Relaxed surfaces of Bi10Se3 (R-3m)

Miller indices refer to the conventional cell with roughly a = 4.5 Å, c = 77.7 Å. A slab's termination, or an adsorbate's site, needn't be the most stable one. Unless it was free, the lattice is the bulk crystal's, which may come from another functional.

A (0001) slab (10 Bi and 3 Se atoms), relaxed in RPBE with the first 9 atoms held:
13
Lattice="4.3923 0 0 -2.1961 3.8038 0 0 0 37.6965" pbc="T T F"
Se 2.196 1.268 10.495
Bi 0 0 12.282
Se 0 2.536 13.76
Bi 2.196 1.268 16.073
Bi 0 0 17.789
Bi 0 2.536 20.304
Bi 2.196 1.268 22.015
Bi 0 0 24.524
Bi 0 2.536 26.236
Se 0 0 7.096
Bi 0 2.536 8.546
Bi 2.196 1.268 29.367
Bi 0 0 31.088

A (0001) slab with N added as an adsorbate (30 Bi, 1 N and 9 Se atoms), relaxed in RPBE with the first 30 atoms held:
40
Lattice="0 7.6077 0 -6.5884 3.8038 0 0 0 37.6965" pbc="T T F"
Bi 0 0 5.358
Bi -2.196 3.804 5.358
Bi -4.392 7.608 5.358
Bi -2.196 1.268 7.079
Bi -4.392 5.072 7.079
Bi 0 5.072 7.079
Bi -4.392 2.536 10.211
Bi 0 2.536 10.211
Bi -2.196 6.34 10.211
Bi 0 0 11.922
Bi -2.196 3.804 11.922
Bi -4.392 7.608 11.922
Bi -2.196 1.268 14.431
Bi -4.392 5.072 14.431
Bi 0 5.072 14.431
Bi -4.392 2.536 16.142
Bi 0 2.536 16.142
Bi -2.196 6.34 16.142
Bi 0 0 18.658
Bi -2.196 3.804 18.658
Bi -4.392 7.608 18.658
Bi -2.196 1.268 20.373
Bi -4.392 5.072 20.373
Bi 0 5.072 20.373
Se -4.392 2.536 22.687
Se 0 2.536 22.687
Se -2.196 6.34 22.687
Bi 0 0 24.165
Bi -2.196 3.804 24.165
Bi -4.392 7.608 24.165
Se -2.257 8.84 25.897
Se -4.408 5.137 25.953
Se -6.54 8.829 25.953
Bi -4.29 2.64 27.937
Bi -2.055 6.376 27.937
Bi -0.011 2.53 28.157
Se -2.291 3.886 29.445
Se -6.565 11.289 29.445
Se -3.889 7.898 29.723
N -5.426 7.011 29.818

A (0001) slab with N added as an adsorbate (30 Bi, 1 N and 9 Se atoms), relaxed in RPBE with the first 33 atoms held:
40
Lattice="0 7.6077 0 -6.5884 3.8038 0 0 0 37.6965" pbc="T T F"
Se 0 0 5.846
Se -2.196 3.804 5.846
Se -4.392 7.608 5.846
Bi -4.392 2.536 7.296
Bi 0 2.536 7.296
Bi -2.196 6.34 7.296
Se -2.196 1.268 9.245
Se -4.392 5.072 9.245
Se 0 5.072 9.245
Bi 0 0 11.032
Bi -2.196 3.804 11.032
Bi -4.392 7.608 11.032
Se -4.392 2.536 12.51
Se 0 2.536 12.51
Se -2.196 6.34 12.51
Bi -2.196 1.268 14.823
Bi -4.392 5.072 14.823
Bi 0 5.072 14.823
Bi 0 0 16.539
Bi -2.196 3.804 16.539
Bi -4.392 7.608 16.539
Bi -4.392 2.536 19.054
Bi 0 2.536 19.054
Bi -2.196 6.34 19.054
Bi -2.196 1.268 20.765
Bi -4.392 5.072 20.765
Bi 0 5.072 20.765
Bi 0 0 23.274
Bi -2.196 3.804 23.274
Bi -4.392 7.608 23.274
Bi -4.392 2.536 24.986
Bi 0 2.536 24.986
Bi -2.196 6.34 24.986
Bi -2.173 1.254 27.591
Bi -4.391 5.087 27.59
Bi -0.012 5.063 27.59
Bi -6.229 3.596 29.588
Bi -2.543 3.598 29.583
Bi -4.388 8.011 29.583
N -4.386 2.532 30.326

A (0001) slab with N added as an adsorbate (30 Bi, 1 N and 9 Se atoms), relaxed in RPBE with the first 30 atoms held:
40
Lattice="0 7.6077 0 -6.5884 3.8038 0 0 0 37.6965" pbc="T T F"
Bi 0 0 5.358
Bi -2.196 3.804 5.358
Bi -4.392 7.608 5.358
Bi -2.196 1.268 7.079
Bi -4.392 5.072 7.079
Bi 0 5.072 7.079
Bi -4.392 2.536 10.211
Bi 0 2.536 10.211
Bi -2.196 6.34 10.211
Bi 0 0 11.922
Bi -2.196 3.804 11.922
Bi -4.392 7.608 11.922
Bi -2.196 1.268 14.431
Bi -4.392 5.072 14.431
Bi 0 5.072 14.431
Bi -4.392 2.536 16.142
Bi 0 2.536 16.142
Bi -2.196 6.34 16.142
Bi 0 0 18.658
Bi -2.196 3.804 18.658
Bi -4.392 7.608 18.658
Bi -2.196 1.268 20.373
Bi -4.392 5.072 20.373
Bi 0 5.072 20.373
Se -4.392 2.536 22.687
Se 0 2.536 22.687
Se -2.196 6.34 22.687
Bi 0 0 24.165
Bi -2.196 3.804 24.165
Bi -4.392 7.608 24.165
Se -4.392 5.072 25.704
Se -2.196 1.268 25.931
Se 0 5.072 25.931
N -4.392 5.072 27.593
Bi -4.392 2.822 28.414
Bi -6.341 6.197 28.414
Bi -2.444 6.197 28.414
Se -6.541 3.831 29.912
Se -2.244 3.831 29.912
Se -4.392 7.553 29.912

A (0001) slab (30 Bi and 9 Se atoms), relaxed in RPBE with the first 30 atoms held:
39
Lattice="0 7.6077 0 -6.5884 3.8038 0 0 0 37.6965" pbc="T T F"
Bi 0 0 5.358
Bi -2.196 3.804 5.358
Bi -4.392 7.608 5.358
Bi -2.196 1.268 7.079
Bi -4.392 5.072 7.079
Bi 0 5.072 7.079
Bi -4.392 2.536 10.211
Bi 0 2.536 10.211
Bi -2.196 6.34 10.211
Bi 0 0 11.922
Bi -2.196 3.804 11.922
Bi -4.392 7.608 11.922
Bi -2.196 1.268 14.431
Bi -4.392 5.072 14.431
Bi 0 5.072 14.431
Bi -4.392 2.536 16.142
Bi 0 2.536 16.142
Bi -2.196 6.34 16.142
Bi 0 0 18.658
Bi -2.196 3.804 18.658
Bi -4.392 7.608 18.658
Bi -2.196 1.268 20.373
Bi -4.392 5.072 20.373
Bi 0 5.072 20.373
Se -4.392 2.536 22.687
Se 0 2.536 22.687
Se -2.196 6.34 22.687
Bi 0 0 24.165
Bi -2.196 3.804 24.165
Bi -4.392 7.608 24.165
Se -2.184 1.275 26.008
Se -4.392 5.075 25.998
Se -6.586 8.874 25.998
Bi -4.389 2.537 27.939
Bi -0.003 2.534 27.934
Bi -2.194 6.342 27.939
Se -6.587 3.805 29.398
Se -2.194 3.805 29.398
Se -4.383 7.613 29.395

A (10-14) slab (30 Bi and 9 Se atoms), relaxed in r2SCAN+rVV10 with the first 15 atoms held:
39
Lattice="4.3923 0 0 0 26.0483 0 0 0 25.6468" pbc="T T F"
Se 0 2.161 10.955
Se 2.196 21.666 10.961
Bi 0 13.294 11.33
Bi 2.196 4.733 11.737
Bi 0 23.326 11.924
Bi 2.196 15.176 12.249
Bi 0 6.62 12.655
Se 2.196 25.308 12.823
Bi 0 17.947 12.992
Bi 2.196 9.391 13.398
Bi 0 1.241 13.723
Bi 2.196 19.834 13.91
Bi 0 11.273 14.317
Se 2.196 2.901 14.686
Se 0 22.406 14.692
Bi 2.196 11.838 7.608
Se 0 20.798 7.627
Bi 0 13.784 8.293
Bi 2.196 22.402 8.3
Bi 0 3.305 8.425
Bi 2.196 5.382 8.773
Bi 2.196 16.713 9.424
Se 0 24.568 9.365
Bi 0 8.214 9.836
Bi 2.196 0.407 10.02
Bi 0 18.731 9.956
Bi 2.196 10.252 10.29
Bi 2.196 14.315 15.357
Bi 2.196 24.16 15.627
Bi 0 5.836 15.691
Bi 0 16.353 15.811
Bi 2.196 7.854 16.223
Se 0 0 16.282
Bi 2.196 19.185 16.874
Bi 0 21.262 17.222
Bi 2.196 2.165 17.347
Bi 0 10.783 17.354
Se 0 3.769 18.02
Bi 2.196 12.729 18.039

A (1 0 -1 22) slab (50 Bi and 15 Se atoms), relaxed in r2SCAN+rVV10 with the first 23 atoms held:
65
Lattice="4.3923 0 0 0 37.8273 0 0 0 27.5658" pbc="T T F"
Bi 2.196 27.572 11.476
Bi 0 11.618 12
Bi 2.196 37.175 12.255
Bi 2.196 9.553 12.376
Se 0 25.035 12.368
Bi 2.196 23.127 12.574
Bi 0 35.114 12.628
Se 0 20.997 13.023
Bi 0 6.881 13.417
Bi 2.196 18.867 13.471
Se 0 16.959 13.677
Bi 2.196 32.441 13.669
Bi 2.196 4.819 13.79
Bi 0 30.377 14.046
Bi 2.196 14.423 14.569
Bi 0 2.153 14.824
Bi 0 12.358 14.945
Se 2.196 27.84 14.938
Bi 0 25.932 15.144
Bi 2.196 0.092 15.197
Se 2.196 23.802 15.592
Bi 2.196 9.686 15.986
Bi 0 21.672 16.04
Se 0 19.584 7.289
Bi 2.196 17.735 7.576
Se 0 15.57 7.98
Bi 0 1.003 8.489
Bi 2.196 13.342 8.551
Bi 2.196 26.723 8.592
Se 0 11.579 8.96
Bi 2.196 36.871 9.098
Bi 0 24.803 9.362
Bi 2.196 8.584 9.53
Se 2.196 22.237 9.746
Bi 0 34.073 9.743
Bi 0 20.427 9.983
Bi 0 6.643 10.277
Bi 2.196 32.141 10.31
Se 2.196 18.203 10.389
Bi 0 16.121 10.781
Bi 2.196 3.92 10.858
Bi 0 29.599 11.073
Se 2.196 14.209 11.163
Bi 0 1.942 11.386
Bi 0 35.11 16.073
Se 2.196 19.831 16.494
Bi 0 7.72 16.659
Bi 2.196 33.136 16.674
Bi 0 17.288 16.927
Bi 2.196 5.057 17.193
Se 0 30.447 17.339
Bi 2.196 15.304 17.481
Bi 2.196 28.705 17.582
Bi 0 3.076 17.74
Se 0 26.402 17.951
Bi 0 12.678 18.092
Bi 2.196 0.34 18.364
Bi 2.196 24.408 18.482
Se 0 22.536 18.741
Bi 2.196 10.763 18.81
Bi 0 36.202 18.916
Bi 2.196 19.951 19.376
Bi 0 7.978 19.76
Bi 0 17.937 19.893
Bi 2.196 5.938 20.113

A (10-17) slab (30 Bi and 9 Se atoms), relaxed in r2SCAN+rVV10 with the first 16 atoms held:
39
Lattice="4.3923 0 0 -2.1961 27.0475 0 0 0 26.4035" pbc="T T F"
Bi 2.196 22.894 11.262
Bi 0 10.693 11.474
Bi 2.196 13.539 11.827
Se 0 24.671 11.987
Bi 0 0.279 12.407
Bi 0 15.535 12.476
Se 2.196 18.19 12.896
Bi 2.196 2.274 13.056
Bi 0 5.121 13.409
Bi 0 19.967 13.621
Bi 2.196 7.112 14.06
Se 2.196 22.055 14.238
Bi 0 9.95 14.416
Bi 0 24.142 14.855
Bi 2.196 11.941 15.067
Bi 0 14.788 15.42
Bi 0 6.692 7.346
Bi 2.196 8.687 7.863
Bi 0 11.76 8.502
Bi 2.196 13.798 8.777
Bi 0 25.438 9.327
Bi 0 0.502 9.362
Se 0 16.959 9.653
Bi 2.196 3.412 10.055
Bi 2.196 18.647 10.071
Bi 0 5.497 10.207
Bi 2.196 8.619 10.946
Se 0 20.899 10.853
Se 2.196 26.002 15.402
Bi 2.196 16.82 15.729
Bi 2.196 1.938 16.175
Bi 0 4.017 16.428
Se 0 19.36 16.486
Bi 2.196 21.155 17
Bi 2.196 7.017 17.148
Bi 0 9.053 17.429
Se 0 23.281 17.498
Bi 2.196 25.551 18.146
Se 2.196 0.189 18.658

A (10-14) slab (30 Bi and 9 Se atoms), relaxed in r2SCAN+rVV10 with the first 15 atoms held:
39
Lattice="4.3923 0 0 0 26.0483 0 0 0 25.4846" pbc="T T F"
Bi 0 8.101 10.793
Se 2.196 0.741 10.961
Bi 0 19.428 11.129
Bi 2.196 10.872 11.535
Bi 0 2.723 11.86
Bi 2.196 21.315 12.048
Bi 0 12.754 12.454
Se 2.196 4.383 12.823
Se 0 23.888 12.83
Bi 2.196 15.516 13.199
Bi 0 6.955 13.605
Bi 2.196 25.548 13.793
Bi 0 17.398 14.118
Bi 2.196 8.842 14.524
Se 0 1.481 14.692
Se 0 0.004 7.505
Bi 2.196 17.984 7.462
Bi 0 9.392 8.008
Bi 0 19.963 8.147
Bi 2.196 1.82 8.332
Bi 2.196 11.405 8.514
Se 0 3.646 9.28
Se 2.196 22.884 9.425
Bi 0 14.278 9.632
Bi 0 24.656 9.823
Bi 2.196 16.334 10.075
Bi 2.196 6.067 10.181
Bi 2.196 20.705 15.109
Bi 0 22.847 15.421
Bi 0 12.002 15.59
Bi 2.196 3.63 15.659
Bi 2.196 14.052 16.043
Se 0 5.358 16.119
Bi 0 17.015 17.157
Bi 0 1.092 17.462
Bi 2.196 8.429 17.522
Se 2.196 25.51 17.475
Bi 2.196 19.011 17.713
Bi 0 10.4 18.221

A (10-17) slab (30 Bi and 9 Se atoms), relaxed in r2SCAN+rVV10 with the first 15 atoms held:
39
Lattice="4.3923 0 0 -2.1961 27.0475 0 0 0 25.3091" pbc="T T F"
Bi 2.196 6.52 10.823
Bi 2.196 21.776 10.893
Se 0 24.432 11.312
Bi 0 8.515 11.472
Bi 2.196 11.362 11.826
Bi 2.196 26.209 12.037
Bi 0 13.353 12.476
Se 2.196 1.248 12.655
Bi 2.196 16.191 12.833
Bi 0 3.335 13.272
Bi 0 18.182 13.483
Bi 2.196 21.029 13.837
Se 2.196 5.112 13.997
Bi 0 7.768 14.416
Bi 0 23.024 14.486
Bi 0 4.765 7.539
Bi 2.196 6.858 7.798
Se 2.196 23.213 8.092
Bi 0 9.64 8.493
Bi 0 24.87 8.577
Bi 2.196 11.651 8.703
Se 0 0.061 9.451
Bi 0 14.506 9.459
Bi 2.196 2.089 9.734
Bi 2.196 16.518 9.74
Se 0 3.966 10.132
Bi 0 19.715 10.498
Bi 2.196 9.829 14.811
Se 2.196 25.578 15.177
Bi 2.196 0.408 15.575
Bi 0 13.026 15.569
Bi 2.196 15.037 15.85
Se 0 2.436 15.858
Bi 0 17.893 16.606
Bi 2.196 4.674 16.733
Bi 2.196 19.904 16.817
Se 0 6.331 17.217
Bi 0 22.686 17.511
Bi 2.196 24.778 17.77

A (1 0 -1 10) slab (40 Bi and 12 Se atoms), relaxed in r2SCAN+rVV10 with the first 19 atoms held:
52
Lattice="4.3923 0 0 0 28.523 0 0 0 28.0076" pbc="T T F"
Bi 0 18.594 11.807
Bi 2.196 21.463 11.799
Bi 0 23.524 12.192
Se 2.196 26.211 12.274
Bi 0 28.066 12.769
Se 2.196 1.691 13.118
Bi 0 3.839 13.468
Se 2.196 5.693 13.963
Bi 0 8.381 14.045
Bi 2.196 10.442 14.437
Bi 0 13.311 14.429
Bi 2.196 15.368 14.824
Bi 0 18.228 14.82
Bi 2.196 20.285 15.215
Bi 0 23.154 15.206
Bi 2.196 25.215 15.599
Se 0 27.902 15.681
Bi 2.196 1.234 16.176
Se 0 3.382 16.526
Bi 2.196 6.234 7.607
Bi 0 4.125 7.663
Bi 0 9.309 7.788
Bi 2.196 11.347 7.968
Bi 0 14.359 8.13
Bi 2.196 16.409 8.43
Bi 0 19.373 8.72
Bi 2.196 21.438 8.773
Se 0 24.498 9.301
Bi 2.196 26.275 9.501
Se 0 0.027 9.91
Bi 2.196 2.051 10.056
Se 0 3.939 10.533
Bi 2.196 6.491 10.627
Bi 0 8.587 10.83
Bi 2.196 11.475 11.04
Bi 0 13.578 11.109
Bi 2.196 16.496 11.497
Bi 2.196 5.57 16.902
Se 0 7.488 17.156
Bi 2.196 10.479 17.502
Bi 0 12.575 17.496
Bi 2.196 15.472 17.892
Bi 0 17.519 17.893
Bi 2.196 20.323 18.273
Bi 0 22.372 18.256
Bi 2.196 25.13 18.633
Bi 0 27.196 18.569
Se 2.196 1.149 19.014
Bi 0 3.031 19.374
Se 2.196 5.072 19.757
Bi 0 7.385 19.986
Se 2.196 9.089 20.296

A (1 0 -1 22) slab (50 Bi and 15 Se atoms), relaxed in r2SCAN+rVV10 with the first 25 atoms held:
65
Lattice="4.3923 0 0 0 37.8273 0 0 0 26.7828" pbc="T T F"
Bi 2.196 8.242 11.217
Bi 0 20.229 11.27
Se 2.196 18.321 11.476
Bi 0 33.803 11.469
Bi 0 6.181 11.59
Bi 2.196 31.739 11.845
Bi 0 15.785 12.368
Bi 2.196 3.515 12.624
Bi 2.196 13.72 12.745
Se 0 29.202 12.737
Bi 2.196 27.294 12.943
Bi 0 1.454 12.997
Se 0 25.164 13.391
Bi 0 11.048 13.786
Bi 2.196 23.034 13.84
Se 0 21.126 14.046
Bi 2.196 36.608 14.038
Bi 2.196 8.986 14.159
Bi 0 34.544 14.414
Bi 2.196 18.59 14.938
Bi 0 6.32 15.193
Bi 0 16.526 15.314
Se 2.196 32.007 15.307
Bi 0 30.099 15.513
Bi 2.196 4.259 15.566
Bi 0 9.894 7.473
Se 0 23.726 7.672
Bi 2.196 35.53 7.685
Bi 2.196 21.862 7.945
Bi 2.196 7.929 8.07
Bi 0 33.569 8.295
Se 0 19.762 8.423
Bi 0 5.102 8.75
Bi 2.196 17.516 8.841
Bi 2.196 30.77 8.973
Se 0 15.762 9.289
Bi 2.196 3.184 9.46
Bi 0 28.855 9.722
Bi 2.196 13.001 9.782
Bi 0 0.546 10.083
Se 2.196 26.36 10.192
Bi 0 10.996 10.305
Bi 0 24.521 10.388
Bi 2.196 36.392 10.6
Se 2.196 22.29 10.757
Se 2.196 28.038 16.026
Bi 2.196 13.936 16.182
Bi 0 25.808 16.395
Bi 0 1.505 16.478
Se 2.196 23.969 16.591
Bi 0 11.956 16.7
Bi 2.196 37.327 17.001
Bi 0 21.473 17.061
Bi 2.196 9.317 17.322
Se 0 34.566 17.494
Bi 2.196 19.559 17.81
Bi 2.196 32.812 17.942
Bi 0 7.399 18.033
Se 0 30.566 18.36
Bi 0 16.76 18.488
Bi 2.196 4.572 18.713
Bi 2.196 28.467 18.838
Bi 2.196 14.798 19.098
Se 0 26.603 19.111
Bi 0 2.607 19.31

A (1 0 -1 43) slab (70 Bi and 21 Se atoms), relaxed in r2SCAN+rVV10 with the first 39 atoms held:
91
Lattice="4.3923 0 0 -2.1961 60.2112 0 0 0 27.8384" pbc="T T F"
Bi 2.196 16.867 11.599
Bi 0 46.192 11.771
Bi 2.196 33.532 11.894
Bi 0 4.025 12.11
Bi 2.196 27.847 12.072
Se 2.196 58.637 12.105
Se 0 51.535 12.322
Bi 2.196 38.833 12.533
Se 2.196 44.432 12.538
Bi 0 15.011 12.571
Bi 0 9.327 12.749
Bi 0 56.878 12.872
Bi 0 25.991 13.044
Bi 0 20.311 13.213
Bi 2.196 49.636 13.385
Bi 0 36.976 13.509
Se 2.196 1.871 13.72
Bi 2.196 7.469 13.725
Bi 0 31.292 13.686
Se 2.196 54.979 13.936
Bi 0 42.278 14.147
Bi 2.196 18.455 14.185
Se 0 47.876 14.152
Bi 2.196 12.771 14.363
Bi 0 0.111 14.486
Bi 2.196 29.436 14.658
Bi 2.196 23.756 14.827
Bi 0 53.08 15
Bi 2.196 40.42 15.123
Se 0 5.315 15.334
Bi 0 10.914 15.339
Bi 2.196 34.736 15.301
Se 0 58.423 15.55
Bi 0 21.9 15.799
Bi 2.196 45.722 15.761
Se 2.196 51.321 15.766
Bi 0 16.216 15.977
Bi 2.196 3.555 16.1
Bi 0 32.88 16.272
Se 0 48.623 7.252
Bi 0 17.429 7.396
Bi 0 28.376 7.91
Bi 2.196 46.904 8.131
Bi 0 59.229 8.103
Bi 2.196 9.944 8.551
Bi 2.196 15.763 8.622
Bi 2.196 21.063 8.848
Se 2.196 51.882 8.819
Bi 2.196 26.692 9.099
Se 0 45.073 9.154
Bi 2.196 31.989 9.28
Bi 2.196 57.568 9.32
Bi 0 2.57 9.47
Bi 0 8.174 9.545
Bi 0 50.192 9.548
Bi 0 19.227 9.809
Bi 0 13.317 10.062
Bi 2.196 42.892 10.219
Bi 0 30.202 10.311
Bi 0 24.284 10.538
Se 0 55.157 10.486
Bi 2.196 0.795 10.556
Se 2.196 48.116 10.665
Bi 0 35.342 10.905
Se 0 41.294 10.893
Bi 2.196 5.871 11.13
Bi 2.196 11.557 11.132
Bi 2.196 53.441 11.24
Bi 2.196 22.469 11.535
Bi 0 27.024 16.467
Bi 0 38.116 16.746
Bi 2.196 56.443 16.653
Bi 0 43.87 16.756
Bi 2.196 14.384 16.944
Bi 0 48.998 16.944
Se 2.196 8.457 16.983
Se 0 1.62 17.203
Bi 2.196 19.59 17.22
Se 0 54.738 17.391
Bi 2.196 25.216 17.474
Bi 0 6.845 17.659
Bi 2.196 30.484 17.674
Bi 2.196 36.394 17.825
Bi 2.196 47.396 18.261
Bi 0 59.732 18.334
Bi 0 17.93 18.443
Se 2.196 4.705 18.76
Bi 0 28.809 18.885
Se 2.196 58.055 19.066
Bi 0 2.839 19.705
Se 2.196 1.115 20.598

A (1 1 -2 12) slab (50 Bi and 15 Se atoms), relaxed in r2SCAN+rVV10 with the first 25 atoms held:
65
Lattice="7.6077 0 0 2.5359 27.0178 0 0 0 24.8545" pbc="T T F"
Bi 2.536 1.146 10.632
Bi 2.536 14.6 10.613
Bi 6.34 8.295 10.767
Bi 8.876 22.264 10.926
Bi 1.268 9.871 11.309
Se 5.072 16.842 11.384
Se 3.804 23.627 11.394
Bi 5.072 3.579 11.468
Bi 7.608 18.204 11.852
Bi 7.608 5.156 12.01
Bi 3.804 12.305 12.146
Bi 6.34 25.869 12.165
Se 2.536 19.877 12.427
Bi 6.34 0.432 12.709
Bi 6.34 13.886 12.689
Bi 2.536 7.58 12.844
Bi 5.072 21.55 13.002
Bi 5.072 9.157 13.386
Bi 1.268 2.865 13.545
Se 8.876 16.128 13.46
Se 7.608 22.913 13.471
Bi 3.804 17.49 13.929
Bi 3.804 4.442 14.087
Bi 7.608 11.591 14.223
Bi 2.536 25.155 14.242
Bi 5.081 4.878 7.409
Se 5.117 18.136 7.451
Bi 3.803 0.442 8.026
Bi 7.462 19.514 7.952
Bi 7.297 6.776 8.1
Bi 3.874 13.606 8.12
Se 2.353 21.312 8.535
Bi 2.601 9.02 8.75
Bi 6.162 2.231 8.823
Bi 4.445 24.001 8.763
Se 6.99 24.975 8.933
Bi 6.071 15.454 9.061
Bi 1.286 4.525 9.331
Se 8.84 17.549 9.264
Bi 4.843 10.932 9.507
Bi 3.745 19.121 9.63
Bi 3.749 6.181 9.836
Bi 2.711 26.53 9.761
Bi 7.663 12.99 10.098
Se 6.376 20.572 10.316
Se 6.304 19.182 14.539
Bi 5.017 26.764 14.756
Bi 6.395 6.556 15.019
Bi 2.361 13.225 15.093
Bi 8.934 20.633 15.225
Bi 5.3 1.804 15.348
Bi 1.25 8.212 15.524
Se 3.84 22.205 15.59
Bi 6.609 24.301 15.794
Se 5.69 14.78 15.921
Bi 3.981 10.506 16.031
Bi 7.542 3.717 16.105
Bi 8.234 15.753 16.091
Se 2.719 18.443 16.32
Bi 8.806 26.149 16.735
Bi 2.847 5.96 16.755
Bi 6.34 12.295 16.828
Bi 5.218 20.24 16.902
Bi 5.062 7.859 17.445
Se 7.563 21.618 17.404

A (1 0 -1 10) slab (40 Bi and 12 Se atoms), relaxed in r2SCAN+rVV10 with the first 21 atoms held:
52
Lattice="4.3923 0 0 0 28.523 0 0 0 27.7399" pbc="T T F"
Se 2.196 5.693 11.482
Bi 0 8.381 11.564
Bi 0 13.311 11.948
Bi 2.196 10.442 11.956
Bi 2.196 15.368 12.343
Bi 0 18.228 12.339
Bi 2.196 20.285 12.734
Bi 0 23.154 12.726
Bi 2.196 25.215 13.118
Se 0 27.902 13.2
Bi 2.196 1.234 13.695
Se 0 3.382 14.045
Bi 2.196 5.53 14.394
Se 0 7.384 14.889
Bi 2.196 10.072 14.971
Bi 0 12.133 15.364
Bi 2.196 15.002 15.356
Bi 2.196 19.919 15.746
Bi 0 17.059 15.75
Bi 0 21.976 16.141
Bi 2.196 24.845 16.133
Se 0 28.436 7.493
Bi 2.196 1.802 7.765
Se 0 3.837 8.136
Bi 0 8.421 8.543
Bi 2.196 6.342 8.65
Bi 2.196 11.211 8.923
Bi 0 13.266 8.897
Bi 2.196 16.092 9.278
Bi 0 18.146 9.291
Bi 2.196 21.07 9.658
Bi 0 23.135 9.692
Se 2.196 25.971 10.147
Bi 0 27.762 10.201
Se 2.196 1.614 10.598
Bi 0 3.719 10.878
Bi 0 26.956 16.472
Se 2.196 1.154 16.787
Bi 0 3.125 17.023
Se 2.196 5.146 17.355
Bi 0 7.429 17.742
Se 2.196 9.19 17.913
Bi 0 12.153 18.395
Bi 2.196 14.216 18.438
Bi 0 17.163 18.802
Bi 2.196 19.216 18.821
Bi 0 22.073 19.208
Bi 2.196 24.129 19.173
Bi 0 26.98 19.534
Bi 2.196 0.53 19.559
Se 0 3.297 20.045
Bi 2.196 4.957 20.271

A (1 0 -1 19) slab (40 Bi and 12 Se atoms), relaxed in r2SCAN+rVV10 with the first 23 atoms held:
52
Lattice="4.3923 0 0 -2.1961 35.1164 0 0 0 27.5936" pbc="T T F"
Bi 2.196 30.637 11.413
Se 0 28.48 11.704
Bi 2.196 26.323 11.995
Bi 0 9.555 12.122
Se 0 24.405 12.061
Bi 2.196 7.472 12.343
Bi 2.196 21.81 12.765
Bi 0 19.724 12.989
Bi 0 4.73 13.186
Bi 2.196 2.643 13.41
Bi 2.196 16.982 13.832
Se 0 0.048 14.115
Bi 0 14.899 14.054
Bi 0 33.247 14.181
Se 2.196 31.09 14.472
Se 2.196 27.015 14.829
Bi 0 28.933 14.763
Bi 2.196 12.164 14.89
Bi 0 10.081 15.111
Bi 0 24.42 15.533
Bi 2.196 22.334 15.757
Bi 2.196 7.339 15.954
Bi 0 5.253 16.178
Bi 2.196 16.24 7.468
Bi 0 14.189 7.659
Bi 2.196 11.277 8.446
Bi 0 9.302 8.959
Bi 2.196 6.538 9.435
Bi 0 4.585 10.045
Bi 0 19.122 9.967
Bi 2.196 17.121 10.42
Bi 2.196 1.852 10.493
Bi 0 14.3 10.751
Bi 2.196 35.02 11.236
Bi 2.196 12.303 11.307
Se 0 32.51 11.401
Bi 0 19.732 16.306
Bi 2.196 17.795 16.807
Se 2.196 2.518 16.878
Bi 0 0.584 17.228
Bi 0 15.047 17.173
Se 0 33.585 17.411
Bi 2.196 31.271 17.533
Se 0 29.435 17.616
Bi 2.196 13.081 17.791
Bi 0 10.183 18.295
Bi 2.196 8.199 18.861
Se 0 5.019 19.246
Bi 2.196 3.261 19.52
Se 0 0.886 19.946
Se 2.196 31.911 20.34
Bi 0 33.742 20.255

A (1 0 -1 19) slab (40 Bi and 12 Se atoms), relaxed in r2SCAN+rVV10 with the first 20 atoms held:
52
Lattice="4.3923 0 0 -2.1961 35.1164 0 0 0 25.1086" pbc="T T F"
Se 0 11.631 10.637
Bi 2.196 9.474 10.928
Se 0 7.556 10.994
Bi 2.196 27.821 11.055
Bi 0 25.738 11.276
Bi 2.196 4.961 11.698
Bi 0 2.874 11.922
Bi 2.196 22.996 12.119
Bi 0 20.91 12.343
Bi 2.196 0.132 12.765
Se 2.196 18.315 13.048
Bi 2.196 33.166 12.986
Bi 0 16.397 13.113
Se 2.196 14.24 13.405
Bi 0 12.083 13.696
Se 2.196 10.165 13.761
Bi 0 30.431 13.823
Bi 2.196 28.348 14.044
Bi 0 7.57 14.466
Bi 2.196 5.484 14.69
Bi 0 29.654 7.441
Se 2.196 13.264 7.57
Bi 0 11.354 7.759
Bi 2.196 27.661 7.881
Se 2.196 9.292 8.095
Bi 0 6.902 8.295
Se 2.196 5.158 8.401
Bi 0 24.779 8.361
Bi 2.196 22.809 8.852
Bi 0 2.066 8.971
Bi 0 20.106 9.368
Bi 2.196 0.094 9.505
Bi 2.196 32.473 9.93
Bi 2.196 18.171 10
Se 0 15.675 10.137
Bi 2.196 13.869 10.248
Bi 0 30.484 10.404
Bi 0 25.554 14.72
Bi 0 2.912 15.214
Bi 2.196 23.548 15.181
Se 0 20.771 15.507
Bi 2.196 0.976 15.762
Bi 2.196 19.052 15.822
Se 0 16.728 15.945
Bi 2.196 14.643 16.237
Bi 2.196 33.383 16.226
Se 0 12.758 16.461
Bi 0 31.405 16.725
Bi 2.196 10.153 16.775
Bi 2.196 28.491 17.205
Bi 0 8.174 17.411
Bi 0 26.499 17.647
